Relaxed structures from a DFT study of these cases:
- the reaction O-H* + MoCl5 → O-MoCl4* + HCl at a full inhibitor layer of trimethoxy(propyl)silane (bound by Si(nPr)(OMe)3 + H* → SiC5H13O2* + CH4O; 2.8 per nm²), less one molecule per cell, on amorphous SiO2 with 4.1 OH per nm²
- MoCl5 adsorbed on a full inhibitor layer of trimethoxy(propyl)silane (bound by Si(nPr)(OMe)3 + H* → SiC5H13O2* + CH4O; 2.8 per nm²), less one molecule per cell, on amorphous SiO2 with 4.1 OH per nm²
- the reaction O-H* + MoCl5 → O-MoCl4* + HCl at a full inhibitor layer of trimethoxy(propyl)silane (bound by Si(nPr)(OMe)3 + H* → SiC5H13O2* + CH4O; 2.8 per nm²) on amorphous SiO2 with 4.1 OH per nm²
- the reaction O-[C5H13O2Si]* + MoCl5 → O-MoCl4* + [C5H13O2Si]Cl at a full inhibitor layer of trimethoxy(propyl)silane (bound by Si(nPr)(OMe)3 + H* → SiC5H13O2* + CH4O; 2.8 per nm²), less one molecule per cell, on amorphous SiO2 with 4.1 OH per nm²
- the reaction O-[C5H13O2Si]* + MoCl5 → O-MoCl4* + [C5H13O2Si]Cl at a full inhibitor layer of trimethoxy(propyl)silane (bound by Si(nPr)(OMe)3 + H* → SiC5H13O2* + CH4O; 2.8 per nm²) on amorphous SiO2 with 4.1 OH per nm²
- MoCl5 adsorbed on a full inhibitor layer of trimethoxy(propyl)silane (bound by Si(nPr)(OMe)3 + H* → SiC5H13O2* + CH4O; 2.8 per nm²) on amorphous SiO2 with 4.1 OH per nm²

They can include metastable forms and reference structures, such as a clean host or a free molecule. Learned potentials proposed many of the starting structures, and made any amorphous part.

A slab (C20Cl5H60MoO68Si33, net moment 1 μB), relaxed in r2SCAN+rVV10 with the first 34 atoms held:
187
Lattice="12.0481 0 0 -0.1842 12.0409 0 0 0 32.5" pbc="T T F"
H 6.495 8.504 6
H 1.397 2.37 6.221
H 5.891 4.253 6.189
H 11.44 11.547 6.236
O 0.269 11.591 6.618
O 0.771 2.226 6.933
O 8.161 3.645 7.092
H 10.633 4.226 7.212
Si 6.606 3.958 7.436
Si 6.571 8.685 7.449
Si 0.771 0.764 7.654
O 7.192 10.182 7.744
H 2.94 4.14 7.884
Si 9.444 3.98 8.027
O 5.941 2.668 8.148
O 7.549 7.546 8.092
O 5.076 8.57 8.086
O 2.237 0.405 8.21
O 6.488 5.182 8.481
O 9.145 0.083 8.704
O 11.695 0.874 8.784
O 9.067 5.368 8.81
O 3.884 10.753 8.875
O 9.703 2.679 8.951
Si 7.654 6.183 8.968
Si 7.948 10.878 9.001
Si 3.326 0.06 9.347
Si 10.2 1.178 9.301
Si 4.285 9.267 9.312
O 8.806 9.659 9.647
O 2.968 8.441 9.835
O 6.863 11.426 10.101
O 5.329 9.28 10.562
O 2.308 11.819 10.685
Si 3.037 4.326 9.327
O 3.027 5.916 9.5
Si 5.36 2.508 9.644
O 4.463 1.168 9.661
O 4.404 3.756 9.982
O 1.816 3.646 10.136
O 7.392 6.404 10.588
Si 2.805 7.043 10.609
O 6.607 2.585 10.678
O 10.373 1.093 10.897
Si 9.172 9.475 11.234
O 1.349 6.799 11.304
O 11.756 3.309 11.508
O 10.616 10.106 11.51
O 4.073 7.073 11.64
O 9.106 3.209 11.652
Si 1.316 3.377 11.651
Si 7.116 11.492 11.695
O 9.02 7.962 11.78
Si 7.69 2.417 11.854
Si 10.507 2.375 11.879
Si 4.951 8.428 11.926
O 8.025 0.849 12.011
Si 1.982 0.361 12.103
Si 7.678 7.075 12.062
O 8.103 10.308 12.104
O 1.993 1.992 12.169
O 0.262 11.99 12.292
H 4.704 2.586 12.43
O 6.379 7.965 12.512
O 1.677 4.637 12.638
H 3.662 3.989 12.707
O 5.833 11.384 12.667
Si 1.158 6.182 12.818
Si 11.354 10.792 12.779
O 4.016 9.34 12.873
H 5.389 4.129 12.975
C 4.535 3.459 13.063
O 2.717 11.7 13.232
O 7.201 2.87 13.298
O 0.283 9.596 13.27
O 10.683 1.949 13.404
O 7.906 6.147 13.382
H 9.268 4.06 13.46
O 11.823 6.054 13.658
O 1.915 7.365 13.662
O 10.284 11.447 13.825
Si 3.366 10.391 13.929
H 4.979 6.025 14.157
Si 1.14 8.678 14.282
Si 5.908 11.46 14.301
O 4.311 3.01 14.383
O 9.334 4.253 14.404
Si 10.22 0.883 14.533
H 3.37 5.374 14.533
Si 7.301 2.103 14.731
O 6.188 0.928 14.762
H 1.793 2.384 14.837
Si 8.684 5.689 14.77
O 8.697 1.3 14.938
O 2.314 9.606 14.869
O 7.149 10.602 14.869
O 4.543 10.866 14.91
H 0.311 3.38 15.024
C 4.258 5.842 14.961
H 6.027 8.163 14.969
O 9.839 6.783 15.095
Si 11.443 6.644 15.167
O 0.07 8.119 15.326
H 3.957 6.797 15.389
H 9.989 9.294 15.356
C 1.25 3.071 15.494
H 1.871 3.956 15.646
O 6.674 3.177 15.738
O 11.108 0.991 15.839
Si 5.026 3.426 15.791
O 4.814 5.039 15.987
C 6.061 8.077 16.052
H 11.075 10.481 16.112
O 7.852 5.549 16.182
C 10.235 9.812 16.28
O -0.005 5.863 16.435
H 6.054 7.042 16.371
Si 7.577 10.353 16.419
H 5.243 8.629 16.518
O 7.331 8.653 16.488
O 0.982 11.827 16.63
H 3.476 1.79 16.668
H 2.514 7.249 16.714
O 9.119 10.595 16.722
O 1.002 2.489 16.764
Si 0.22 1.077 16.981
H 10.501 9.091 17.047
C 4.285 2.378 17.118
H 7.938 8.055 17.148
Cl 9.952 3.812 17.272
H 2.747 11.014 17.315
H 5.057 1.658 17.411
H 5.49 11.188 17.406
H 3.021 5.792 17.542
H 1.306 9.978 17.471
C 1.679 11.002 17.553
C 2.438 6.709 17.667
C 6.546 11.167 17.698
H 7.047 0.175 17.769
Si 0.619 6.423 17.878
Mo 8.119 5.015 18.026
H 2.854 3.645 18.092
Cl 9.059 7.292 18.172
O -0.022 7.888 18.223
C 3.761 3.102 18.361
H 4.088 7.82 18.506
Cl 7.181 2.992 18.649
H 1.548 11.341 18.585
H 9.635 12.004 18.589
C 11.653 1.065 18.722
H 4.485 3.844 18.704
Cl 6.14 6.037 18.732
H 0.826 3.54 18.849
C 3.053 7.58 18.773
H 2.52 8.535 18.821
H 11.03 10.987 18.823
H 11.115 2.003 18.883
H 6.376 9.438 19.003
O 0.148 5.483 19.098
C 6.712 10.479 19.066
C 10.578 11.934 19.133
H 2.768 1.352 19.159
H 7.775 10.438 19.326
H 0.483 1.118 19.38
C 3.466 2.126 19.489
C 11.735 8.344 19.538
H 10.853 8.984 19.496
C 0.609 4.26 19.636
H 4.384 1.627 19.81
H 0.527 8.928 19.927
H 4.873 11.226 19.934
H 3.55 5.952 20.111
C 3.045 6.92 20.146
H 1.507 4.427 20.236
Cl 9.035 5.034 20.154
H 11.525 7.512 20.211
C 5.942 11.2 20.163
H 6.471 0.191 20.264
H 11.869 3.864 20.278
H 3.035 2.622 20.361
H 2.026 6.756 20.503
C 10.31 11.909 20.632
H 9.996 0.787 20.95
H 3.563 7.536 20.883
H 9.672 11.067 20.914
H 6.069 10.704 21.126
H 11.242 11.824 21.197

A slab (C20Cl4H59MoO68Si33, net moment 1 μB), relaxed in r2SCAN+rVV10 with the first 34 atoms held:
185
Lattice="12.0481 0 0 -0.1842 12.0409 0 0 0 32.5" pbc="T T F"
H 6.495 8.504 6
H 1.397 2.37 6.221
H 5.891 4.253 6.189
H 11.44 11.547 6.236
O 0.269 11.591 6.618
O 0.771 2.226 6.933
O 8.161 3.645 7.092
H 10.633 4.226 7.212
Si 6.606 3.958 7.436
Si 6.571 8.685 7.449
Si 0.771 0.764 7.654
O 7.192 10.182 7.744
H 2.94 4.14 7.884
Si 9.444 3.98 8.027
O 5.941 2.668 8.148
O 7.549 7.546 8.092
O 5.076 8.57 8.086
O 2.237 0.405 8.21
O 6.488 5.182 8.481
O 9.145 0.083 8.704
O 11.695 0.874 8.784
O 9.067 5.368 8.81
O 3.884 10.753 8.875
O 9.703 2.679 8.951
Si 7.654 6.183 8.968
Si 7.948 10.878 9.001
Si 3.326 0.06 9.347
Si 10.2 1.178 9.301
Si 4.285 9.267 9.312
O 8.806 9.659 9.647
O 2.968 8.441 9.835
O 6.863 11.426 10.101
O 5.329 9.28 10.562
O 2.308 11.819 10.685
Si 3.027 4.313 9.331
O 3.019 5.904 9.507
O 4.472 1.164 9.662
Si 5.367 2.509 9.657
O 4.393 3.745 9.993
O 1.801 3.62 10.129
O 7.357 6.421 10.56
Si 2.817 7.041 10.609
O 6.585 2.603 10.738
O 10.36 1.073 10.897
Si 9.188 9.476 11.224
O 1.365 6.798 11.313
O 11.734 3.29 11.527
O 10.649 10.058 11.502
Si 1.296 3.35 11.643
O 4.088 7.069 11.633
O 9.098 3.176 11.714
O 9.023 7.959 11.743
Si 7.11 11.479 11.705
Si 10.502 2.329 11.906
Si 7.664 2.411 11.926
Si 4.953 8.432 11.929
O 7.996 0.845 12.043
Si 7.667 7.101 12.006
Si 1.977 0.328 12.112
O 8.132 10.319 12.095
O 1.949 1.958 12.172
O 0.275 11.907 12.315
H 4.698 2.367 12.504
O 6.389 7.981 12.504
O 1.695 4.608 12.622
O 5.847 11.356 12.699
Si 1.184 6.155 12.813
Si 11.376 10.703 12.797
H 3.581 3.694 12.859
O 4.009 9.333 12.871
H 5.31 3.959 13.006
C 4.513 3.231 13.147
O 7.922 6.099 13.248
O 2.722 11.685 13.242
O 0.274 9.487 13.296
O 10.714 1.854 13.411
O 7.225 2.85 13.409
H 9.323 4.011 13.359
O 11.832 6.039 13.624
O 1.959 7.299 13.69
O 10.303 11.346 13.844
Si 3.373 10.377 13.943
O 9.472 4.29 14.273
H 5.124 5.852 14.281
Si 1.17 8.606 14.312
Si 5.945 11.389 14.345
Si 10.271 0.781 14.549
O 4.408 2.771 14.477
H 3.471 5.219 14.478
Si 8.736 5.688 14.592
O 6.263 0.857 14.834
Si 7.365 2.025 14.817
H 1.879 2.257 14.893
O 2.323 9.571 14.871
O 7.154 10.5 14.884
O 4.539 10.861 14.925
O 8.771 1.252 14.979
C 4.319 5.666 14.999
O 9.835 6.779 15.05
H 5.97 8.083 15.043
H 0.396 3.25 15.063
Si 11.438 6.581 15.143
H 10.063 9.281 15.343
H 4 6.617 15.418
O 0.135 8.012 15.38
C 1.328 2.94 15.546
H 1.944 3.827 15.711
O 11.201 0.87 15.825
O 6.749 3.07 15.922
Si 5.039 3.238 15.896
O 7.778 5.488 15.919
O 4.757 4.833 16.063
C 6.055 8.037 16.133
O 11.932 5.691 16.387
C 10.164 9.623 16.37
Si 7.549 10.123 16.446
H 5.948 7.01 16.462
H 11.101 10.171 16.472
O 7.333 8.508 16.551
H 5.239 8.627 16.573
O 1.076 11.696 16.629
H 2.412 7 16.685
O 9.095 10.503 16.703
H 3.558 1.567 16.792
O 1.063 2.35 16.811
Si 0.29 0.923 16.987
H 10.177 8.762 17.037
Cl 9.799 3.487 17.121
C 4.357 2.174 17.236
H 2.832 10.844 17.283
H 5.482 11.05 17.44
H 5.149 1.474 17.523
H 2.899 5.561 17.545
H 1.369 9.853 17.493
C 1.773 10.868 17.549
Mo 7.88 4.676 17.575
H 7.056 0.041 17.731
C 2.324 6.487 17.65
C 6.546 11.034 17.704
Si 0.507 6.181 17.855
H 2.952 3.481 18.198
O 11.837 7.603 18.223
H 3.988 7.601 18.45
C 3.825 2.89 18.48
H 9.904 11.487 18.534
Cl 6.075 5.699 18.609
H 1.678 11.226 18.578
C 11.69 0.871 18.717
Cl 9.12 6.129 18.73
C 2.957 7.371 18.737
H 11.025 1.733 18.834
H 2.429 8.329 18.777
Cl 7.349 2.854 18.922
H 0.934 3.297 18.897
H 4.569 3.591 18.861
O 0.072 5.173 19.037
H 11.424 10.77 18.993
H 6.434 9.343 19.05
C 6.734 10.396 19.09
H 2.73 1.174 19.217
C 10.783 11.64 19.16
H 7.8 10.394 19.343
H 0.487 1.069 19.389
C 11.535 8.062 19.53
H 10.605 8.633 19.489
C 3.455 1.907 19.579
C 0.653 4.036 19.643
H 4.337 1.36 19.915
H 0.284 8.719 19.894
H 4.881 11.094 19.965
H 3.471 5.769 20.099
C 2.961 6.735 20.12
H 1.533 4.319 20.227
H 11.41 7.232 20.228
C 5.952 11.114 20.18
H 6.442 0.12 20.252
H 11.958 3.603 20.315
H 3.024 2.41 20.447
H 1.945 6.572 20.489
C 10.37 11.695 20.626
H 9.868 0.487 20.802
H 3.481 7.367 20.842
H 9.866 10.777 20.937
H 6.107 10.649 21.156
H 11.237 11.837 21.277

A slab (C20H60O68Si33), relaxed in r2SCAN+rVV10 with the first 34 atoms held:
181
Lattice="12.0481 0 0 -0.1842 12.0409 0 0 0 30" pbc="T T F"
H 6.495 8.504 6
H 1.397 2.37 6.221
H 5.891 4.253 6.189
H 11.44 11.547 6.235
O 0.269 11.591 6.618
O 0.771 2.226 6.933
O 8.161 3.645 7.092
H 10.633 4.226 7.212
Si 6.606 3.958 7.436
Si 6.571 8.685 7.449
Si 0.771 0.764 7.654
O 7.192 10.182 7.744
H 2.94 4.14 7.884
Si 9.444 3.98 8.027
O 5.941 2.668 8.148
O 7.549 7.546 8.092
O 5.076 8.57 8.086
O 2.237 0.405 8.21
O 6.488 5.182 8.481
O 9.145 0.083 8.704
O 11.695 0.874 8.784
O 9.067 5.368 8.81
O 3.884 10.753 8.875
O 9.703 2.679 8.951
Si 7.654 6.183 8.968
Si 7.948 10.878 9.001
Si 3.326 0.06 9.346
Si 10.2 1.178 9.301
Si 4.285 9.267 9.312
O 8.806 9.659 9.647
O 2.968 8.441 9.835
O 6.863 11.426 10.101
O 5.329 9.28 10.562
O 2.308 11.819 10.685
Si 3.015 4.304 9.328
O 3.022 5.898 9.476
O 4.468 1.164 9.66
Si 5.359 2.514 9.661
O 4.378 3.744 9.989
O 1.797 3.609 10.143
O 7.306 6.461 10.516
Si 2.85 7.028 10.585
O 6.53 2.62 10.782
O 10.354 1.115 10.902
Si 9.185 9.469 11.218
O 1.407 6.789 11.297
O 10.663 10.025 11.478
O 11.734 3.312 11.552
O 4.122 7.049 11.606
O 9.034 3.189 11.728
Si 1.302 3.334 11.661
O 9.013 7.956 11.736
Si 7.112 11.489 11.716
Si 10.451 2.395 11.905
Si 4.989 8.402 11.926
Si 7.608 2.449 11.979
Si 7.681 7.053 11.967
Si 1.98 0.309 12.113
O 7.948 0.871 12.055
O 8.161 10.345 12.1
O 1.959 1.94 12.205
O 0.295 11.846 12.32
O 6.416 7.935 12.527
O 1.748 4.579 12.641
Si 1.198 6.115 12.765
Si 11.392 10.64 12.779
O 5.885 11.304 12.765
O 4.023 9.276 12.892
O 8.009 5.885 13.013
O 2.715 11.633 13.236
O 0.225 9.389 13.315
O 10.723 1.861 13.391
O 11.756 6.057 13.405
O 7.086 2.826 13.464
O 1.94 7.213 13.729
O 10.341 11.297 13.837
Si 3.337 10.311 13.934
Si 1.12 8.511 14.333
Si 5.899 11.369 14.408
Si 10.27 0.75 14.463
H 5.36 4.737 14.516
Si 8.562 5.652 14.523
O 9.286 4.194 14.569
H 4.465 3.208 14.673
O 8.734 1.086 14.847
Si 7.368 1.967 14.834
O 9.704 6.79 14.838
O 6.186 0.851 14.887
H 3.63 4.748 14.94
Si 11.282 6.504 14.914
O 2.261 9.52 14.863
O 4.468 10.832 14.946
H 4.305 7.586 15.015
C 4.577 4.222 15.074
O 7.008 10.409 15.079
H 1.664 1.933 15.185
H 9.871 4.045 15.321
H 9.821 9.314 15.293
O 0.071 7.84 15.371
O 7.384 5.735 15.605
H 6.954 6.607 15.75
O 11.168 0.933 15.772
H 2.713 0.661 15.863
O 11.593 5.355 16.017
C 4.694 7.71 16.027
O 6.088 8.004 15.967
C 2.196 1.6 16.083
O 7.203 2.878 16.138
H 2.939 2.353 16.348
C 9.562 9.526 16.327
Si 6.885 9.385 16.362
H 9.445 10.604 16.445
O 4.879 4.208 16.465
H 4.139 8.508 16.525
H 4.564 6.772 16.57
H 2.279 6.324 16.726
O 8.371 8.833 16.686
O 0.193 10.984 16.816
H 2.323 4.595 16.962
H 10.367 9.187 16.974
Si 12.026 0.509 17.085
H 4.947 1.132 17.199
O 1.305 1.453 17.184
Si 6.034 3.317 17.208
C 2.016 5.532 17.441
Si 0.174 5.48 17.539
H 2.038 10.33 17.503
H 5.116 10.644 17.463
H 0.692 9.175 17.646
C 0.974 10.226 17.735
H 9.097 0.354 17.77
H 9.682 7.087 17.81
C 6.067 10.219 17.801
C 5.322 1.796 17.986
H 7.837 5.827 18.141
H 6.099 6.147 18.116
H 6.686 11.083 18.074
O 11.604 4.184 18.319
O 11.702 6.842 18.278
O 6.642 4.166 18.447
H 6.148 1.253 18.463
H 3.875 5.537 18.508
C 11.031 0.832 18.607
H 10.898 1.918 18.597
H 3.395 2.604 18.551
C 6.883 5.551 18.591
H 2.921 7.886 18.631
C 9.652 0.17 18.698
C 2.822 5.724 18.735
C 10.349 7.04 18.675
H 5.266 8.444 18.754
H 0.809 10.545 18.77
H 9.573 11.123 18.781
H 3.277 0.12 18.851
C 4.222 2.059 19.019
C 5.835 9.335 19.038
H 7.748 8.307 19.077
H 10.29 7.993 19.204
H 10.014 6.241 19.343
C 2.668 7.107 19.356
H 11.619 0.609 19.505
H 2.543 4.958 19.466
C 3.685 0.77 19.629
C 11.904 3.978 19.696
H 6.902 5.78 19.659
H 1.644 7.293 19.68
C 7.12 8.907 19.737
H 5.201 9.878 19.746
H 8.656 1.775 19.76
H 4.612 2.71 19.807
H 0.672 3.257 19.795
C 8.841 0.703 19.874
H 7.871 0.207 19.959
H 7.706 9.778 20.042
H 4.48 0.222 20.143
H 11.016 3.577 20.189
H 0.138 4.911 20.196
H 3.331 7.228 20.215
H 2.887 0.963 20.351
H 6.902 8.321 20.632
H 9.374 0.553 20.816

A slab (C20H60O68Si33), relaxed in r2SCAN+rVV10 with the first 34 atoms held:
181
Lattice="12.0481 0 0 -0.1842 12.0409 0 0 0 30" pbc="T T F"
H 6.495 8.504 6
H 1.397 2.37 6.221
H 5.891 4.253 6.189
H 11.44 11.547 6.235
O 0.269 11.591 6.618
O 0.771 2.226 6.933
O 8.161 3.645 7.092
H 10.633 4.226 7.212
Si 6.606 3.958 7.436
Si 6.571 8.685 7.449
Si 0.771 0.764 7.654
O 7.192 10.182 7.744
H 2.94 4.14 7.884
Si 9.444 3.98 8.027
O 5.941 2.668 8.148
O 7.549 7.546 8.092
O 5.076 8.57 8.086
O 2.237 0.405 8.21
O 6.488 5.182 8.481
O 9.145 0.083 8.704
O 11.695 0.874 8.784
O 9.067 5.368 8.81
O 3.884 10.753 8.875
O 9.703 2.679 8.951
Si 7.654 6.183 8.968
Si 7.948 10.878 9.001
Si 3.326 0.06 9.346
Si 10.2 1.178 9.301
Si 4.285 9.267 9.312
O 8.806 9.659 9.647
O 2.968 8.441 9.835
O 6.863 11.426 10.101
O 5.329 9.28 10.562
O 2.308 11.819 10.685
Si 3.019 4.303 9.329
O 3.035 5.897 9.477
O 4.469 1.162 9.66
Si 5.36 2.513 9.66
O 4.379 3.741 9.992
O 1.8 3.609 10.146
O 7.311 6.452 10.517
Si 2.857 7.029 10.584
O 6.534 2.621 10.778
O 10.353 1.107 10.902
Si 9.177 9.468 11.221
O 1.407 6.788 11.28
O 10.657 10.016 11.491
O 11.738 3.3 11.555
O 4.119 7.055 11.614
O 9.046 3.19 11.718
Si 1.304 3.328 11.663
O 9.013 7.953 11.739
Si 7.107 11.495 11.715
Si 10.454 2.384 11.906
Si 4.991 8.408 11.935
Si 7.618 2.455 11.968
Si 7.679 7.052 11.967
Si 1.969 0.302 12.112
O 7.952 0.877 12.056
O 8.151 10.346 12.101
O 1.961 1.935 12.21
O 0.277 11.853 12.309
O 6.423 7.942 12.509
O 1.735 4.58 12.641
Si 1.186 6.118 12.744
Si 11.389 10.64 12.784
O 5.869 11.34 12.755
O 4.027 9.285 12.897
O 8.001 5.88 13.013
O 2.68 11.609 13.24
O 0.241 9.404 13.324
O 10.717 1.851 13.396
O 11.731 6.08 13.359
O 7.107 2.851 13.454
O 1.925 7.204 13.722
Si 3.338 10.306 13.947
O 10.339 11.286 13.85
Si 1.124 8.507 14.336
H 4.461 3.142 14.392
Si 5.878 11.417 14.399
Si 10.262 0.739 14.469
H 5.281 4.725 14.486
Si 8.554 5.63 14.512
O 9.292 4.172 14.564
O 8.726 1.084 14.849
Si 7.375 1.981 14.815
H 3.533 4.597 14.799
O 6.159 0.906 14.872
C 4.497 4.1 14.916
Si 11.285 6.493 14.883
O 9.701 6.745 14.873
O 2.277 9.496 14.883
O 4.448 10.894 14.943
O 7.011 10.499 15.08
H 1.74 1.519 15.202
H 10.017 4.074 15.192
H 4.093 7.126 15.191
O 0.058 7.83 15.36
H 9.785 9.272 15.351
O 7.286 5.763 15.486
O 5.768 8.242 15.471
O 11.157 0.922 15.785
O 11.644 5.305 15.936
C 4.724 7.466 16.014
H 2.83 0.414 16.077
O 7.215 2.884 16.134
C 2.251 1.339 16.154
Si 6.75 9.309 16.191
H 2.934 2.166 16.344
O 4.714 3.896 16.312
H 7.365 5.607 16.439
C 9.415 9.367 16.369
H 5.116 6.588 16.533
O 8.196 8.646 16.523
H 9.284 10.429 16.589
H 2.164 6.634 16.696
H 4.105 8.053 16.703
H 2.427 4.908 16.755
O 0.039 10.876 16.824
Si 11.978 0.425 17.095
Si 6.023 3.387 17.126
H 10.156 8.956 17.054
O 1.32 1.265 17.235
C 2.033 5.752 17.335
Si 0.216 5.439 17.459
H 1.889 10.242 17.522
H 5.307 1.172 17.596
H 0.56 9.061 17.619
H 4.969 10.269 17.588
H 9.514 6.839 17.729
C 0.823 10.113 17.736
H 9.041 0.288 17.846
C 6.012 9.975 17.765
O 6.708 4.661 17.925
H 6.54 10.902 18.031
O 11.87 4.026 18.18
C 5.482 2.029 18.263
H 3.932 5.903 18.309
O 11.527 6.664 18.258
H 3.425 2.672 18.443
C 10.996 0.774 18.624
H 10.848 1.858 18.605
C 2.879 5.916 18.605
C 10.141 6.61 18.596
C 9.632 0.091 18.749
H 2.784 8.075 18.747
H 5.595 8.052 18.677
H 0.636 10.404 18.777
H 9.57 11.045 18.803
H 6.309 1.723 18.914
C 6.094 8.993 18.941
H 3.48 0.245 19.024
H 9.868 5.623 18.985
C 4.214 2.277 19.09
H 7.144 8.734 19.116
C 6.637 4.937 19.314
H 2.746 5.05 19.259
C 2.589 7.199 19.373
H 9.953 7.362 19.364
H 11.605 0.568 19.512
H 1.06 3.063 19.521
C 0.241 3.786 19.52
H 7.353 5.729 19.538
H 5.639 5.281 19.6
H 1.544 7.252 19.686
C 3.714 1.009 19.77
H 4.405 3.049 19.844
H 8.704 1.661 19.916
H 6.891 4.054 19.908
H 7.879 0.102 20.046
C 8.859 0.579 19.968
H 0.566 4.704 20.021
H 11.453 3.372 20.085
H 4.423 9.79 20.07
C 5.478 9.546 20.219
H 2.806 1.193 20.35
H 3.22 7.281 20.26
H 4.471 0.598 20.443
H 5.984 10.464 20.528
H 9.408 0.369 20.89
H 5.545 8.832 21.044

A slab (C15Cl4H47MoO66Si32, net moment 1 μB), relaxed in r2SCAN+rVV10 with the first 34 atoms held:
165
Lattice="12.0481 0 0 -0.1842 12.0409 0 0 0 32.5" pbc="T T F"
H 6.495 8.504 6
H 1.397 2.37 6.221
H 5.891 4.253 6.189
H 11.44 11.547 6.236
O 0.269 11.591 6.618
O 0.771 2.226 6.933
O 8.161 3.645 7.092
H 10.633 4.226 7.212
Si 6.606 3.958 7.436
Si 6.571 8.685 7.449
Si 0.771 0.764 7.654
O 7.192 10.182 7.744
H 2.94 4.14 7.884
Si 9.444 3.98 8.027
O 5.941 2.668 8.148
O 7.549 7.546 8.092
O 5.076 8.57 8.086
O 2.237 0.405 8.21
O 6.488 5.182 8.481
O 9.145 0.083 8.704
O 11.695 0.874 8.784
O 9.067 5.368 8.81
O 3.884 10.753 8.875
O 9.703 2.679 8.951
Si 7.654 6.183 8.968
Si 7.948 10.878 9.001
Si 3.326 0.06 9.347
Si 10.2 1.178 9.301
Si 4.285 9.267 9.312
O 8.806 9.659 9.647
O 2.968 8.441 9.835
O 6.863 11.426 10.101
O 5.329 9.28 10.562
O 2.308 11.819 10.685
Si 3.006 4.312 9.33
O 3.01 5.905 9.488
O 4.469 1.164 9.659
Si 5.35 2.519 9.654
O 4.37 3.747 9.986
O 1.787 3.626 10.147
O 7.332 6.441 10.536
Si 2.839 7.035 10.599
O 6.539 2.638 10.755
O 10.353 1.114 10.9
Si 9.191 9.468 11.216
O 1.403 6.804 11.325
O 10.677 10.012 11.447
O 11.735 3.312 11.562
O 4.115 7.057 11.615
O 9.048 3.192 11.74
Si 1.303 3.347 11.67
Si 7.119 11.49 11.711
O 9.01 7.958 11.755
Si 10.463 2.385 11.913
Si 7.616 2.452 11.941
Si 4.977 8.414 11.927
O 7.957 0.879 12.022
Si 7.676 7.06 11.988
Si 1.989 0.328 12.112
O 8.176 10.355 12.097
O 1.976 1.958 12.196
O 0.291 11.884 12.282
O 6.406 7.942 12.527
O 1.728 4.591 12.655
Si 11.436 10.637 12.725
Si 1.186 6.128 12.795
O 5.9 11.327 12.769
O 4.015 9.304 12.876
O 7.98 5.928 13.1
O 0.341 9.419 13.2
O 2.718 11.653 13.236
O 10.745 1.828 13.389
O 7.066 2.807 13.428
O 11.741 6.085 13.441
O 1.93 7.212 13.771
O 10.386 11.244 13.815
Si 3.342 10.337 13.937
Si 1.136 8.554 14.308
Si 10.294 0.692 14.44
Si 5.92 11.344 14.414
O 9.344 4.154 14.53
Si 8.62 5.604 14.548
Si 7.391 1.899 14.738
O 8.737 1.015 14.76
O 6.209 0.826 14.929
O 9.711 6.741 14.94
H 4.567 7.773 14.851
O 2.284 9.531 14.869
O 4.492 10.82 14.942
Si 11.316 6.57 14.958
O 7.047 10.366 15.022
H 2.707 2.618 15.095
H 0.943 2.852 15.111
O -0.006 7.994 15.307
H 9.797 3.935 15.36
C 1.805 2.519 15.699
O 7.445 5.582 15.715
O 11.096 0.864 15.805
H 10.103 9.812 15.751
H 7.038 6.488 15.889
C 4.903 7.696 15.885
O 7.325 2.877 16.04
O 6.317 7.919 15.962
O 1.674 1.15 16.073
O 11.809 5.535 16.097
H 4.705 6.689 16.246
Si 7.021 9.37 16.337
H 4.358 8.415 16.499
H 1.896 3.155 16.584
H 2.639 5.795 16.623
O 8.514 8.872 16.682
C 9.653 9.729 16.736
O 0.311 10.951 16.742
Si 0.332 0.532 16.757
Cl 4.812 4.122 16.923
H 2.191 7.466 16.897
H 9.391 10.727 17.1
H 5.154 10.557 17.334
Mo 7.091 4.059 17.403
C 2.182 6.471 17.354
H 10.382 9.289 17.414
H 2.173 10.312 17.402
Si 0.44 5.892 17.567
H 0.8 9.213 17.699
C 1.117 10.256 17.684
C 6.145 10.27 17.702
Cl 9.422 3.977 17.759
H 6.676 11.223 17.836
H 9.619 7.069 18.067
H 9.873 0.705 18.321
H 11.843 2.269 18.333
O 11.682 7.073 18.344
C 11.973 1.186 18.436
O 0.386 4.488 18.393
H 4.082 6.534 18.382
Cl 6.941 5.995 18.621
C 3.021 6.482 18.643
H 0.997 10.665 18.693
C 10.359 7.043 18.87
H 5.571 8.572 18.923
C 10.699 0.564 19.026
H 0.77 1.048 19.121
Cl 6.764 2.616 19.112
H 2.893 8.596 19.099
C 6.024 9.56 19.058
H 10.645 11.522 19.132
H 2.905 5.527 19.164
H 8.056 8.817 19.188
H 10.189 6.152 19.478
H 10.233 7.93 19.494
C 2.69 7.636 19.582
H 5.333 10.124 19.691
C 0.419 4.408 19.811
C 7.36 9.417 19.775
H 1.637 7.636 19.872
H 7.819 10.397 19.934
H 1.213 3.723 20.111
H 11.512 4.018 20.171
H 10.056 2.222 20.258
H 0.599 5.383 20.275
C 10.305 1.164 20.369
H 3.298 7.589 20.487
H 7.24 8.94 20.749
H 9.43 0.664 20.789
H 11.121 1.081 21.092

A molecule (C5ClH13O2Si), relaxed in r2SCAN+rVV10:
22
C5ClH13O2Si
Si 0.38 0.067 -0.832
C -1.621 -1.84 2.356
C -0.63 -0.944 1.625
C -0.796 -1.004 0.103
H -2.649 -1.552 2.124
H -1.496 -2.883 2.059
H -1.491 -1.78 3.438
H -0.758 0.09 1.963
H 0.391 -1.232 1.895
H -0.686 -2.035 -0.251
H -1.809 -0.693 -0.176
C 1.189 2.198 0.677
O 0.386 1.617 -0.34
H 0.749 3.16 0.94
H 2.208 2.355 0.317
H 1.228 1.571 1.571
C 0.653 0.746 -3.415
O -0.031 0.025 -2.397
H 0.665 1.816 -3.194
H 1.681 0.388 -3.518
H 0.124 0.58 -4.352
Cl 2.314 -0.651 -0.592
